Relaxed point defects in LuCo2B2C (I4/mmm)

Each is one defect in a periodic cell, named by the atoms that it adds and removes. Nearby atoms may have rearranged, and its site needn't be the most stable one. Unless it was free, the lattice is the bulk crystal's, which may come from another functional.

One interstitial H atom (B8C4Co8HLu4, net moment 1.2 μB), relaxed in r2SCAN with the lattice free:
25
Lattice="3.4192 3.4192 0 3.4192 6.8384 -10.6684 -13.6767 -13.6767 21.3369" pbc="T T T"
C 5.148 8.565 -10.624
B 5.148 8.565 -9.13
B 3.439 6.856 -6.82
C 0.019 3.437 -5.317
Lu 1.729 5.146 -5.296
B 0.019 3.437 -3.814
Co 0.019 1.727 -2.661
Co 1.729 3.437 -2.661
B -1.69 1.727 -1.515
Lu -3.4 0.017 -0.011
C -1.69 1.727 -0.004
B -1.69 1.727 1.497
Co -3.404 -1.692 2.679
Co -1.69 0.022 2.679
B -3.4 0.017 3.848
Lu -5.109 -1.692 5.253
C -6.819 -3.402 5.352
B -6.819 -3.402 6.855
H -5.109 -1.692 7.478
Co -6.819 -5.111 8.007
Co -5.109 -3.402 8.007
B -8.528 -5.111 9.227
Lu -10.238 -6.821 10.657
Co -10.233 -8.531 13.347
Co -8.528 -6.826 13.347
